Relaxed structures from a DFT study of the reaction Si-N + H2 → Si-H + H-N of one molecule with one Si-N bond in silicon-rich hydrogenated amorphous silicon nitride (SiN:H) with 13% H (modelled as Si52N56H16)

They can include metastable forms, forms that only their symmetry keeps from distorting, and reference structures, such as a clean host or a free molecule. Many lattices were held, and may come from another functional. Learned potentials proposed many of the starting structures, and made any amorphous part.

A cell of the film with the gas or its products, at a minimum along the reaction's path (18 H, 56 N and 52 Si atoms), relaxed in r2SCAN+rVV10:
126
Lattice="10.9977 -0.0205 -0.093 -0.0211 11.4647 -0.0557 -0.0921 -0.0551 11.6884" pbc="T T T"
N 9.832 7.186 -0.057
N 7.208 10.762 0.004
Si 2.019 4.706 0.151
N 1.179 1.127 0.315
N 2.978 8.421 0.303
Si 5.158 3.737 0.358
Si 8.838 11.137 0.402
Si 7.423 5.648 0.943
Si 5.837 11.381 0.859
N 8.838 1.362 0.954
Si 7.77 2.758 1.027
Si 8.797 8.189 1
Si 4.556 8.559 0.995
H 4.426 2.709 1.138
N 8.648 4.287 1.107
N 0.945 9.943 1.246
N 5.755 5.121 1.331
Si 1.533 8.296 1.27
N 9.278 9.803 1.612
N 3.024 4.781 1.678
N 4.882 10.147 1.658
Si 1.081 1.546 1.988
N 7.993 6.963 2.027
N 0.753 3.296 2.131
Si 10.14 4.112 2.18
Si 4.437 5.752 2.241
N 4.315 7.497 2.375
Si 10.756 10.248 2.38
N 10.853 0.503 2.578
Si 9.401 1.329 2.602
N 6.876 2.608 2.569
Si 6.609 0.928 2.908
N 10.266 5.671 2.902
N 1.591 7.735 2.894
Si 2.186 3.916 2.969
Si 4.255 10.904 3.112
N 9.487 2.927 3.229
N 8.214 0.463 3.436
Si 8.672 6.236 3.46
Si 2.703 1.117 3.621
Si 3.16 8.079 3.614
Si 0.679 6.445 3.731
Si 7.905 3.279 3.824
H -0.033 9.608 3.768
N 7.542 4.949 3.947
N 4.59 5.407 3.917
N 1.779 5.171 4.012
N 5.506 0.316 4.123
N 3.052 2.786 4.076
N 3.532 9.663 4.065
H 6.695 8.265 4.539
Si 6.021 5.107 4.823
Si 3.166 5.652 4.869
N 8.964 7.15 4.925
Si 8.441 0.753 5.1
N 2.278 0.321 5.165
N 2.966 7.294 5.151
N 7.907 2.401 5.322
H 9.853 0.601 5.472
N 5.525 3.6 5.546
Si 10.532 6.566 5.627
Si 7.418 7.571 5.634
Si 3.075 10.325 5.606
Si 3.811 3.195 5.651
N 7.43 11.005 5.738
Si 5.835 0.065 5.836
H 9.503 9.595 5.796
H 10.208 5.162 6.025
N 6.448 6.222 6.098
H -0.049 10.65 6.077
H 0.671 2.148 6.217
N 3.243 4.723 6.243
Si 6.729 2.841 6.484
N 4.543 10.605 6.491
Si 1.814 1.275 6.555
Si 2.219 7.66 6.658
N 2.074 9.36 6.656
Si 8.423 10.032 6.671
N 3.254 2.159 6.947
N 6.074 1.376 6.969
N 0.573 7.158 7.027
N 7.614 8.557 7.024
Si 0.653 10.219 7.27
N 7.083 3.984 7.744
Si 3.92 5.312 7.702
Si 6.242 5.537 7.706
N 3.252 6.921 7.841
N 1.434 0.201 7.878
N 8.867 11.029 8.026
H 8.224 0.319 8.247
H 7.969 3.945 8.244
Si 4.585 10.492 8.269
N 10.681 9.299 8.353
Si 6.907 8.322 8.542
Si 5.623 1.12 8.615
Si 3.673 2.446 8.644
Si 0.009 7.623 8.622
N 5.239 8.902 8.71
H 9.766 6.83 8.759
N 3.496 4.128 8.91
N 6.815 6.648 8.979
Si 3.992 7.747 9.159
Si 2.496 11.402 9.162
Si 9.403 10.05 9.326
H 6.814 1.262 9.495
H 9.722 4.315 9.553
N 7.96 9.058 9.697
N 2.697 1.591 9.794
H 0.262 2.573 10.001
N 1.003 7.499 10.048
H 9.216 4.475 10.081
N 4.495 6.351 10.172
N 1.77 10.333 10.309
Si 2.312 8.66 10.38
H 6.746 2.837 10.519
Si 3.731 4.833 10.47
Si 6.138 6.586 10.673
Si 1.475 2.337 10.839
H 9.215 7.016 10.759
N 9.95 10.777 10.821
Si 7.214 9.051 11.28
N 6.51 2.886 11.503
N 5.752 8.164 11.51
Si 0.654 10.891 11.502
H 4.899 0.567 11.622
Si 0.426 6.752 11.561

A cell of the film after the reaction (18 H, 56 N and 52 Si atoms), relaxed in r2SCAN+rVV10:
126
Lattice="10.9977 -0.0205 -0.093 -0.0211 11.4647 -0.0557 -0.0921 -0.0551 11.6884" pbc="T T T"
N 7.149 10.79 -0.074
H 9.015 4.486 0.197
Si 1.997 4.763 0.165
N 1.216 1.125 0.337
N 2.952 8.436 0.29
Si 8.781 11.164 0.307
Si 4.958 3.689 0.398
H 10.451 4.035 0.688
N 8.136 4.339 0.679
N 8.739 1.405 0.808
Si 5.767 11.387 0.797
Si 7.546 2.721 0.903
Si 7.169 5.75 0.853
Si 8.744 8.185 0.915
Si 4.529 8.583 0.974
H 4.214 2.716 1.242
N 0.901 9.944 1.221
N 5.614 5.121 1.292
Si 1.51 8.308 1.26
N 9.212 9.807 1.519
N 2.984 4.832 1.698
N 4.898 10.132 1.668
N 7.962 6.947 1.946
Si 1.162 1.433 2.051
Si 10.515 4.024 2.157
Si 4.374 5.794 2.233
Si 10.671 10.247 2.316
Si 9.36 1.372 2.422
N 0.983 3.126 2.378
N 4.304 7.524 2.36
N 10.788 0.503 2.484
N 6.816 2.628 2.515
N 10.32 5.621 2.835
Si 6.581 0.943 2.85
N 1.597 7.738 2.883
N 9.446 2.99 2.977
Si 2.336 3.887 3.05
Si 4.302 10.88 3.125
N 8.208 0.509 3.314
Si 8.703 6.2 3.352
Si 3.162 8.09 3.61
H 10.865 9.579 3.611
Si 2.773 1.059 3.656
Si 7.919 3.3 3.702
Si 0.711 6.42 3.707
N 7.548 4.956 3.853
N 4.595 5.422 3.9
N 1.82 5.154 4.044
N 5.552 0.307 4.105
N 3.184 2.737 4.095
N 3.567 9.653 4.085
H 6.71 8.271 4.475
Si 6.05 5.113 4.771
N 8.984 7.137 4.824
Si 3.197 5.662 4.89
Si 8.493 0.761 4.976
N 2.974 7.303 5.145
N 2.32 0.306 5.197
N 7.978 2.421 5.214
H 9.914 0.595 5.311
N 5.595 3.609 5.515
Si 10.534 6.566 5.579
Si 7.447 7.574 5.557
Si 3.129 10.321 5.627
N 7.505 11.013 5.649
Si 3.897 3.179 5.66
H 9.565 9.572 5.747
Si 5.906 0.069 5.805
H 10.193 5.179 6.018
N 6.483 6.227 6.045
H -0.004 10.669 6.068
H 0.74 2.176 6.211
N 3.307 4.707 6.24
Si 6.826 2.853 6.419
N 4.609 10.625 6.48
Si 1.867 1.286 6.565
Si 2.22 7.669 6.643
Si 8.478 10.034 6.601
N 2.119 9.372 6.683
N 6.168 1.387 6.927
N 3.321 2.152 6.956
N 0.567 7.18 6.984
N 7.644 8.564 6.954
Si 0.687 10.241 7.269
N 7.158 4.006 7.683
Si 3.951 5.318 7.701
Si 6.277 5.543 7.657
N 3.248 6.917 7.816
N 1.461 0.224 7.888
N 8.901 11.042 7.955
H 8.262 0.34 8.146
H 8.013 3.955 8.233
N 10.691 9.311 8.326
Si 4.626 10.525 8.258
Si 6.913 8.341 8.469
Si 5.695 1.146 8.574
Si 0.012 7.635 8.588
Si 3.721 2.455 8.653
H 9.775 6.825 8.723
N 5.241 8.91 8.657
N 3.513 4.136 8.904
N 6.807 6.674 8.937
Si 3.973 7.774 9.118
Si 2.546 -0.037 9.226
Si 9.405 10.074 9.274
H 6.903 1.3 9.428
N 7.946 9.096 9.632
N 2.731 1.617 9.809
N 0.997 7.516 10.024
H 0.287 2.608 10.05
N 4.451 6.369 10.127
N 1.771 10.353 10.295
Si 2.301 8.68 10.362
H 6.403 2.718 10.533
Si 3.68 4.858 10.46
Si 6.072 6.657 10.608
H 9.217 7.044 10.666
N 9.94 10.809 10.768
Si 1.508 2.349 10.88
Si 7.161 9.083 11.205
N 5.68 8.233 11.434
N 6.144 2.596 11.508
Si 0.407 6.775 11.537
Si 0.642 10.909 11.481
H 4.727 0.413 11.563
N 9.705 7.117 11.564

A cell of the film with the gas or its products, at a minimum along the reaction's path (18 H, 56 N and 52 Si atoms), relaxed in r2SCAN+rVV10:
126
Lattice="11.4863 -0.1544 0.0192 -0.1547 11.3908 0.1011 0.0189 0.1016 11.1727" pbc="T T T"
H 4.059 7.993 0.088
Si 7.356 6.886 0.198
N 4.746 5.545 0.251
Si 4.997 3.785 0.446
Si 2.068 3.181 0.565
H 7.63 5.551 0.758
N 8.914 10.408 0.783
Si 0.824 9.996 0.916
N 1.488 1.585 0.959
N -0.088 6.635 1.049
H 4.254 10.307 0.969
Si 4.702 7.113 1.093
Si 9.395 8.844 1.268
N 6.326 7.639 1.383
N 7.87 1.435 1.495
Si 10.387 5.173 1.734
N 11.055 8.965 1.699
Si 7.976 11.178 2.014
N 4.703 3.363 2.097
N 1.985 3.887 2.098
Si 4.863 10.745 2.248
Si 0.332 7.713 2.336
N 6.533 10.273 2.325
N 1.751 10.606 2.296
H 7.526 3.765 2.397
Si 1.769 0.894 2.605
H 8.199 5.369 2.606
Si 4.8 1.691 2.747
N 8.622 8.38 2.728
Si 6.915 8.618 2.704
H 6.021 5.093 2.815
N 1.977 7.954 2.762
Si 7.742 2.398 2.894
Si 0.475 4.124 2.911
Si 3.457 4.406 2.857
N 9.135 5.666 2.869
Si 3.362 6.826 2.891
H 6.048 5.75 3.171
H 8.766 11.166 3.257
Si 2.288 9.534 3.523
N 3.224 1.37 3.551
N 4.038 9.802 3.556
N 6.282 1.862 3.67
Si 9.311 7.14 3.753
N 11.033 7.16 3.802
N 0.501 0.982 3.895
N 9.133 2.279 3.909
Si 10.904 2.247 4.063
N 6.387 8.334 4.317
N 1.111 4.895 4.355
N 4.004 7.191 4.451
Si 4.77 8.736 4.686
H 8.914 2.772 4.781
Si 2.615 4.024 4.941
Si 0.387 6.349 4.916
H 6.67 5.786 4.967
N 1.388 9.835 5.072
Si 3.148 1.777 5.279
Si 6.328 2.049 5.353
N 8.687 7.345 5.367
Si 0.708 11.404 5.441
Si 6.993 7.141 5.453
N 10.951 2.762 5.744
H 6.806 3.419 5.688
N 1.612 7.208 5.707
H 7.315 1.077 5.881
N 4.764 1.653 5.939
Si 3.265 6.647 5.891
N 10.664 5.806 6.096
N 3.153 4.968 6.245
N 2.115 0.805 6.307
Si 1.127 8.664 6.403
N 4.606 9.119 6.375
N 10.794 11.275 6.563
Si 11.217 4.275 6.673
Si 9.814 7.205 6.686
H 5.022 10.002 6.674
Si 10.762 1.544 6.935
N 10.903 8.538 6.87
N 6.399 7.168 7.109
Si 4.715 7.648 7.325
Si 1.875 5.074 7.434
Si 4.962 1.373 7.64
H 10.354 4.128 7.847
H 8.394 4.3 7.816
H 7.553 11.308 7.755
Si 10.762 10.001 7.85
Si 2.003 1.253 8.025
N 1.908 8.668 8.013
H 4.941 11.322 8.044
N 9.474 1.847 8.054
N 0.504 2.091 8.091
N 6.441 2.146 8.169
N 7.566 4.715 8.238
N 9.003 7.177 8.241
N 3.542 2.033 8.308
Si 7.436 6.448 8.329
Si 7.896 1.184 8.376
Si 2.305 7.039 8.609
N 2.113 4.183 8.877
N 4.93 4.501 8.925
N 4.055 7.205 8.917
Si 6.426 3.678 8.993
Si 1.243 9.863 9.119
Si 3.574 3.46 9.232
N 9.57 9.892 9.198
Si 10.752 2.198 9.271
N 1.875 0.127 9.397
Si 9.637 8.108 9.617
Si 5.015 6.058 9.763
N 6.625 6.728 9.813
N 1.234 6.398 9.895
N 10.955 3.717 10.038
N 8.074 0.918 10.065
Si 1.053 4.642 10.144
H 8.94 5.225 10.277
N 10.778 0.898 10.391
Si 9.264 11.189 10.426
Si 0.222 7.54 10.649
N 1.166 9.048 10.696
N 6.476 3.287 10.758
Si 0.901 0.608 10.864
N 3.613 3.164 10.916
Si 9.553 4.108 11.029
Si 7.88 2.301 11.141
N 8.798 7.927 11.129

A cell of the film after the reaction (18 H, 56 N and 52 Si atoms), relaxed in r2SCAN+rVV10:
126
Lattice="11.4863 -0.1544 0.0192 -0.1547 11.3908 0.1011 0.0189 0.1016 11.1727" pbc="T T T"
H 4.141 7.94 0.093
Si 7.368 6.866 0.205
N 4.752 5.516 0.264
Si 5.041 3.767 0.356
Si 2.11 3.229 0.608
H 7.673 5.519 0.724
N 8.906 10.418 0.777
Si 0.823 10.039 0.934
N 1.472 1.647 0.973
H 4.219 10.221 0.955
N -0.081 6.691 1.067
Si 4.703 7.065 1.156
Si 9.389 8.855 1.273
N 6.345 7.545 1.44
N 7.857 1.437 1.483
Si 10.452 5.186 1.741
N 11.04 9.022 1.716
N 4.866 3.258 2.042
Si 7.947 11.167 1.995
N 2.148 3.906 2.152
Si 4.847 10.668 2.219
N 6.521 10.228 2.274
N 1.755 10.666 2.303
Si 0.313 7.778 2.358
H 5.674 3.641 2.545
H 7.499 3.754 2.485
Si 1.774 0.946 2.607
H 8.248 5.343 2.581
Si 4.821 1.549 2.747
N 8.625 8.37 2.732
Si 6.915 8.587 2.714
N 1.938 8.073 2.776
Si 7.771 2.358 2.907
Si 0.583 4.147 2.909
Si 3.598 4.642 2.926
N 9.175 5.647 2.866
Si 3.266 6.923 2.912
H 5 5.33 3.019
H 8.71 11.172 3.256
N 3.249 1.386 3.542
Si 2.277 9.608 3.55
N 4.031 9.848 3.583
N 6.298 1.801 3.667
Si 9.31 7.126 3.754
N 11.027 7.176 3.816
N 0.522 1.016 3.904
N 9.173 2.295 3.894
Si 10.948 2.286 4.058
N 6.384 8.375 4.333
N 1.098 4.895 4.403
N 3.952 7.284 4.47
H 8.958 2.847 4.733
Si 4.77 8.782 4.712
H 6.616 5.813 4.822
Si 2.668 4.098 4.926
Si 0.38 6.361 4.929
N 1.386 9.878 5.098
Si 3.164 1.834 5.266
Si 0.872 0.056 5.354
Si 6.348 2.019 5.352
Si 6.965 7.127 5.421
N 8.666 7.315 5.362
H 6.859 3.389 5.637
N 10.959 2.79 5.744
N 1.588 7.234 5.725
H 7.322 1.039 5.885
N 4.776 1.672 5.936
Si 3.246 6.697 5.899
N 10.659 5.824 6.112
N 2.124 0.865 6.3
N 3.16 5.015 6.27
Si 1.11 8.692 6.415
N 4.641 9.16 6.409
N 10.955 -0.083 6.469
Si 11.234 4.298 6.677
Si 9.799 7.221 6.686
H 5.13 10.004 6.709
Si 10.768 1.577 6.936
N 10.883 8.566 6.87
N 6.382 7.135 7.085
Si 4.713 7.668 7.329
Si 1.883 5.099 7.454
Si 4.969 1.387 7.634
H 8.427 4.33 7.816
H 7.579 11.32 7.752
H 10.374 4.142 7.855
Si 10.757 10.027 7.852
Si 2.011 1.283 8.023
N 1.896 8.693 8.027
H 4.946 11.339 8.049
N 9.483 1.878 8.059
N 0.513 2.121 8.091
N 6.456 2.158 8.146
N 7.58 4.732 8.215
N 8.989 7.203 8.242
N 3.554 2.053 8.306
Si 7.428 6.462 8.321
Si 7.912 1.199 8.37
Si 2.305 7.066 8.619
N 2.135 4.211 8.905
N 4.057 7.216 8.922
Si 6.45 3.691 8.962
N 4.945 4.503 8.954
Si 1.238 9.897 9.129
Si 3.584 3.463 9.244
N 9.567 9.909 9.2
Si 10.768 2.222 9.275
N 1.878 0.161 9.402
Si 9.632 8.124 9.62
Si 5.014 6.077 9.78
N 6.626 6.734 9.817
N 1.244 6.431 9.917
N 8.084 0.928 10.059
N 10.999 3.724 10.063
Si 1.082 4.677 10.175
H 8.978 5.217 10.264
N 10.779 0.918 10.391
Si 9.271 11.2 10.425
N 6.524 3.293 10.718
Si 0.227 7.574 10.661
N 1.156 9.089 10.71
Si 0.905 0.649 10.875
N 3.636 3.129 10.933
Si 9.595 4.121 11.044
Si 7.915 2.309 11.13
N 8.79 7.938 11.133

A cell of the film with the gas or its products, at a minimum along the reaction's path (18 H, 56 N and 52 Si atoms), relaxed in r2SCAN+rVV10:
126
Lattice="10.9977 -0.0205 -0.093 -0.0211 11.4647 -0.0557 -0.0921 -0.0551 11.6884" pbc="T T T"
N 7.213 10.766 -0.054
Si 2.027 4.715 0.084
N 1.178 1.139 0.239
N 2.975 8.407 0.221
Si 5.164 3.746 0.29
Si 8.848 11.145 0.325
Si 5.83 11.398 0.776
N 8.846 1.37 0.878
Si 7.434 5.653 0.87
Si 8.809 8.192 0.924
Si 4.546 8.577 0.914
Si 7.779 2.767 0.95
N 8.659 4.294 1.03
H 4.433 2.718 1.071
Si 1.536 8.302 1.193
N 0.968 9.957 1.172
N 5.764 5.13 1.262
N 9.311 9.809 1.521
N 4.822 10.187 1.545
N 3.034 4.794 1.611
Si 1.085 1.559 1.912
N 8.007 6.963 1.954
N 0.76 3.309 2.057
Si 10.145 4.121 2.107
Si 4.45 5.767 2.173
N 4.326 7.516 2.302
Si 10.777 10.26 2.302
N 10.861 0.514 2.504
Si 9.407 1.338 2.527
N 6.884 2.616 2.493
Si 6.607 0.938 2.83
N 10.273 5.677 2.833
N 1.597 7.741 2.818
Si 2.192 3.928 2.898
H 6.762 9.291 2.938
H 7.396 9.682 2.925
Si 4.238 10.925 3.026
N 9.494 2.934 3.156
N 8.218 0.475 3.359
Si 8.677 6.24 3.391
Si 3.165 8.091 3.54
Si 2.698 1.131 3.55
Si 0.686 6.454 3.658
H -0.02 9.62 3.692
Si 7.912 3.282 3.752
N 7.547 4.951 3.877
N 1.789 5.183 3.943
N 4.605 5.421 3.85
N 5.499 0.33 4.043
N 3.055 2.796 4.006
N 3.53 9.677 3.984
H 6.645 8.18 4.514
Si 6.029 5.101 4.761
Si 3.177 5.662 4.799
N 8.968 7.15 4.859
Si 8.441 0.751 5.026
N 2.273 0.331 5.092
N 2.977 7.305 5.077
N 7.911 2.401 5.252
H 9.852 0.595 5.399
N 5.529 3.594 5.478
Si 3.073 10.333 5.529
Si 3.813 3.199 5.581
Si 10.541 6.57 5.554
Si 7.422 7.539 5.589
H 9.499 9.588 5.718
N 7.427 10.997 5.651
Si 5.833 0.064 5.755
H 10.222 5.166 5.951
H -0.054 10.644 6
H 0.667 2.157 6.147
N 6.471 6.185 6.057
N 3.254 4.731 6.171
Si 6.733 2.833 6.417
N 4.541 10.606 6.413
Si 1.808 1.281 6.483
Si 2.227 7.667 6.584
N 2.075 9.365 6.579
Si 8.418 10.024 6.592
N 6.078 1.367 6.897
N 3.25 2.165 6.875
N 0.582 7.162 6.951
N 7.619 8.548 6.96
Si 0.65 10.218 7.194
Si 3.924 5.314 7.635
N 7.082 3.959 7.699
Si 6.25 5.519 7.66
N 1.426 0.203 7.803
N 3.261 6.926 7.766
N 8.863 11.024 7.946
H 8.219 0.313 8.166
H 7.973 3.911 8.191
Si 4.583 10.493 8.192
N 10.679 9.294 8.277
Si 5.618 1.119 8.542
Si 0.014 7.619 8.547
Si 6.91 8.321 8.478
Si 3.669 2.451 8.572
N 5.242 8.905 8.637
H 9.78 6.805 8.684
N 3.491 4.133 8.842
N 6.821 6.646 8.92
Si 3.996 7.75 9.087
Si 2.491 11.407 9.084
Si 9.404 10.051 9.249
H 6.805 1.258 9.429
N 7.96 9.063 9.631
N 2.684 1.599 9.716
H 0.246 2.618 9.945
N 1.007 7.5 9.971
N 4.499 6.357 10.103
N 1.774 10.336 10.232
Si 2.312 8.662 10.302
H 6.744 2.847 10.444
Si 3.734 4.839 10.402
Si 6.14 6.593 10.613
H 9.208 6.999 10.689
N 9.955 10.785 10.739
Si 1.471 2.353 10.767
Si 7.217 9.057 11.216
N 6.517 2.9 11.43
N 5.753 8.175 11.444
Si 0.661 10.9 11.425
H 4.927 0.606 11.527
Si 0.429 6.756 11.486
N 9.743 7.134 11.551

A cell of the film after the reaction (18 H, 56 N and 52 Si atoms), relaxed in r2SCAN+rVV10:
126
Lattice="10.9977 -0.0205 -0.093 -0.0211 11.4647 -0.0557 -0.0921 -0.0551 11.6884" pbc="T T T"
N 7.215 10.727 -0.036
Si 2.012 4.709 0.087
N 1.13 1.166 0.251
Si 5.082 3.708 0.291
N 2.928 8.449 0.255
Si 8.804 11.296 0.276
Si 5.833 11.358 0.796
N 8.825 1.464 0.884
Si 7.316 5.569 0.891
Si 8.971 7.757 0.861
Si 4.536 8.556 0.937
H 4.326 2.671 1.039
Si 7.712 2.786 0.984
N 8.583 4.283 1.053
Si 1.437 8.296 1.187
N 0.844 9.962 1.156
N 5.674 5.065 1.287
N 2.981 4.79 1.628
N 4.869 10.144 1.603
N 9.205 10.255 1.616
H 10.117 8.044 1.744
Si 1.083 1.629 1.918
N 7.902 6.837 1.937
N 0.704 3.358 2.053
Si 10.078 4.129 2.124
Si 4.388 5.748 2.192
N 4.279 7.495 2.312
H 8.454 10.231 2.303
Si 10.76 10.39 2.329
Si 9.395 1.366 2.546
N 6.822 2.622 2.525
N 10.906 0.632 2.609
N 1.545 7.752 2.817
Si 6.574 0.947 2.856
Si 2.133 3.948 2.917
N 10.208 5.669 2.863
Si 4.228 10.917 3.045
N 9.439 2.956 3.189
N 8.189 0.523 3.402
Si 8.607 6.215 3.405
Si 3.114 8.094 3.535
Si 2.698 1.163 3.55
H 10.891 9.648 3.589
Si 0.62 6.472 3.66
Si 7.858 3.286 3.784
N 7.487 4.945 3.927
N 4.546 5.42 3.871
N 3.014 2.826 4.032
N 1.729 5.204 3.958
N 3.49 9.68 3.99
N 5.478 0.32 4.067
H 6.632 8.302 4.517
Si 5.971 5.121 4.787
Si 3.118 5.679 4.813
N 8.9 7.171 4.851
N 2.268 0.352 5.093
Si 8.412 0.789 5.07
N 2.93 7.324 5.081
N 7.867 2.427 5.292
H 9.82 0.633 5.447
N 5.477 3.619 5.516
Si 3.05 10.347 5.536
Si 3.765 3.229 5.607
Si 10.484 6.601 5.555
Si 7.369 7.591 5.595
N 7.403 11.02 5.68
Si 5.806 0.076 5.784
H 9.467 9.604 5.752
H 10.914 10.646 5.918
H 10.155 5.207 5.979
H 0.639 2.164 6.14
N 6.402 6.242 6.058
N 3.196 4.759 6.192
Si 6.685 2.86 6.447
N 4.516 10.61 6.434
Si 1.783 1.296 6.485
Si 2.193 7.692 6.59
N 2.046 9.39 6.588
Si 8.384 10.042 6.623
N 6.039 1.386 6.92
N 3.213 2.186 6.894
N 0.546 7.193 6.942
N 7.582 8.569 6.993
Si 0.624 10.239 7.203
Si 3.883 5.345 7.645
N 7.041 4.001 7.71
Si 6.207 5.559 7.666
N 1.398 0.225 7.81
N 3.23 6.961 7.781
N 8.816 11.032 7.983
H 8.17 0.317 8.211
H 7.937 3.963 8.192
Si 4.556 10.505 8.216
N 10.659 9.32 8.291
Si -0.012 7.64 8.541
Si 6.899 8.338 8.531
Si 5.579 1.136 8.564
Si 3.634 2.475 8.587
H 9.755 6.825 8.65
N 5.227 8.929 8.685
N 3.462 4.159 8.849
N 6.792 6.658 8.943
Si 3.971 7.776 9.108
Si 2.48 -0.038 9.151
Si 9.379 10.053 9.27
H 6.772 1.275 9.444
N 2.65 1.619 9.729
N 7.986 9.033 9.687
H 0.211 2.641 9.947
N 0.995 7.513 9.957
N 4.464 6.387 10.137
N 1.733 10.361 10.246
Si 2.286 8.689 10.322
Si 3.711 4.853 10.411
H 6.697 2.838 10.476
H 9.217 6.398 10.563
Si 6.114 6.589 10.635
N 9.916 10.827 10.746
Si 1.434 2.374 10.771
Si 7.339 8.99 11.325
Si 0.459 6.66 11.425
N 9.732 6.697 11.39
Si 0.615 10.932 11.428
N 6.45 2.872 11.459
N 5.814 8.153 11.517
H 4.911 0.55 11.55

A cell of the film with the gas or its products, at a minimum along the reaction's path (18 H, 56 N and 52 Si atoms), relaxed in r2SCAN+rVV10:
126
Lattice="11.4863 -0.1544 0.0192 -0.1547 11.3908 0.1011 0.0189 0.1016 11.1727" pbc="T T T"
N 4.8 5.619 0.239
Si 7.42 6.929 0.185
Si 5.069 3.866 0.455
Si 2.137 3.254 0.565
H 7.705 5.583 0.707
N 8.969 10.475 0.771
Si 0.879 10.065 0.911
N 1.549 1.659 0.953
N -0.029 6.707 1.038
H 4.293 10.398 0.967
Si 4.767 7.175 1.09
Si 9.45 8.911 1.262
N 6.403 7.633 1.422
N 7.922 1.509 1.491
Si 10.456 5.236 1.716
N 11.11 9.035 1.695
Si 8.028 11.246 1.999
N 4.798 3.468 2.117
N 2.063 3.961 2.097
Si 4.92 10.82 2.243
Si 0.387 7.782 2.329
N 6.587 10.325 2.291
N 1.807 10.676 2.291
H 7.559 3.841 2.425
Si 1.835 0.966 2.598
H 8.261 5.415 2.576
Si 4.873 1.773 2.75
N 8.683 8.447 2.726
Si 6.974 8.675 2.7
N 9.193 5.725 2.835
N 2.033 8.025 2.756
Si 7.802 2.468 2.897
Si 0.546 4.193 2.901
Si 3.534 4.487 2.862
Si 3.425 6.906 2.888
H 8.82 11.237 3.236
N 3.292 1.446 3.543
Si 2.344 9.605 3.518
N 4.093 9.882 3.553
N 6.352 1.916 3.681
Si 9.363 7.188 3.733
N 11.084 7.217 3.791
N 0.568 1.054 3.89
N 9.202 2.348 3.899
Si 10.972 2.32 4.055
N 1.172 4.963 4.349
N 6.444 8.425 4.316
N 4.062 7.275 4.447
Si 4.83 8.821 4.686
H 8.982 2.826 4.779
H 6.664 5.859 4.771
Si 2.678 4.095 4.935
Si 0.442 6.413 4.908
N 1.443 9.906 5.065
Si 0.927 0.086 5.335
Si 3.212 1.848 5.274
N 8.721 7.344 5.343
Si 6.379 2.168 5.358
Si 7.021 7.162 5.393
H 7.976 10.113 5.472
N 11.015 2.832 5.738
H 6.788 3.565 5.667
N 1.663 7.28 5.694
H 8.555 10.549 5.653
H 7.412 1.262 5.907
N 4.825 1.725 5.941
Si 3.312 6.722 5.88
N 10.727 5.872 6.094
N 3.212 5.042 6.238
N 2.18 0.876 6.302
Si 1.171 8.732 6.391
N 4.679 9.189 6.38
N 11.016 -0.043 6.457
Si 11.28 4.342 6.671
Si 9.855 7.266 6.666
H 5.107 10.063 6.688
N 10.941 8.608 6.845
Si 10.825 1.616 6.929
N 6.436 7.165 7.056
Si 4.769 7.704 7.308
Si 1.94 5.136 7.431
Si 5.022 1.441 7.641
H 7.755 -0.006 7.65
H 10.417 4.195 7.844
H 8.466 4.358 7.83
Si 10.811 10.066 7.838
Si 2.065 1.321 8.021
N 9.535 1.916 8.049
N 1.951 8.732 8.002
H 5.003 11.389 8.041
N 0.568 2.161 8.086
N 6.495 2.218 8.174
N 7.632 4.774 8.24
N 9.043 7.251 8.221
N 3.603 2.097 8.314
Si 7.484 6.505 8.305
Si 7.953 1.258 8.37
Si 2.359 7.107 8.596
N 2.183 4.251 8.878
N 4.99 4.569 8.921
N 4.11 7.273 8.903
Si 6.486 3.747 8.995
Si 1.291 9.93 9.109
Si 3.641 3.524 9.239
N 9.619 9.96 9.186
Si 10.816 2.263 9.265
N 1.929 0.191 9.388
Si 9.682 8.176 9.604
Si 5.07 6.129 9.751
N 6.678 6.804 9.793
N 1.289 6.467 9.884
N 11.026 3.777 10.033
N 8.134 0.992 10.06
Si 1.119 4.711 10.14
H 9.027 5.295 10.252
N 10.838 0.963 10.384
Si 9.321 11.257 10.416
Si 0.274 7.608 10.636
N 1.214 9.117 10.687
N 6.541 3.365 10.76
Si 0.961 0.677 10.859
N 3.687 3.231 10.926
Si 9.622 4.176 11.015
Si 7.941 2.374 11.137
N 8.847 7.994 11.121
H 4.19 8.181 11.251
